Relaxed surfaces of AlTi5Zn2 (P4/mmm)

Miller indices refer to the conventional cell with roughly a = 2.9 Å, c = 15.7 Å. A slab's termination, or an adsorbate's site, needn't be the most stable one. Unless it was free, the lattice is the bulk crystal's, which may come from another functional.

A (001) slab with H added as an adsorbate (Al5HTi25Zn10, net moment 7.7 μB), relaxed in r2SCAN with the first 20 atoms held:
41
Lattice="2.7871 5.5742 0 -5.5742 2.7871 0 0 0 29.3228" pbc="T T F"
Zn -1.394 1.394 6.192
Zn -4.181 4.181 6.192
Zn -1.394 4.181 6.192
Zn 1.394 4.181 6.192
Zn -1.394 6.968 6.192
Ti 0 0 8.051
Ti -2.787 2.787 8.051
Ti 0 2.787 8.051
Ti -2.787 5.574 8.051
Ti 0 5.574 8.051
Zn -1.394 1.394 10.021
Zn -4.181 4.181 10.021
Zn -1.394 4.181 10.021
Zn 1.394 4.181 10.021
Zn -1.394 6.968 10.021
Ti 0 0 12.023
Ti -2.787 2.787 12.023
Ti 0 2.787 12.023
Ti -2.787 5.574 12.023
Ti 0 5.574 12.023
Ti -4.178 4.179 14.239
Ti -1.392 4.184 14.239
Ti 1.392 4.178 14.239
Ti -1.397 6.969 14.239
Ti -1.394 1.394 14.251
Al -2.792 2.795 16.369
Al 0.008 2.792 16.369
Al -2.787 5.574 16.375
Al -0.008 5.57 16.369
Al -2.783 8.354 16.369
Ti -1.394 1.394 18.471
Ti -4.18 4.179 18.553
Ti -1.391 4.182 18.553
Ti 1.391 4.18 18.553
Ti -1.395 6.97 18.553
Ti -2.787 5.574 20.63
Ti -0.019 0.026 20.657
Ti -2.768 2.761 20.657
Ti -0.026 2.768 20.657
Ti 0.026 5.593 20.657
H -1.394 1.394 21.54
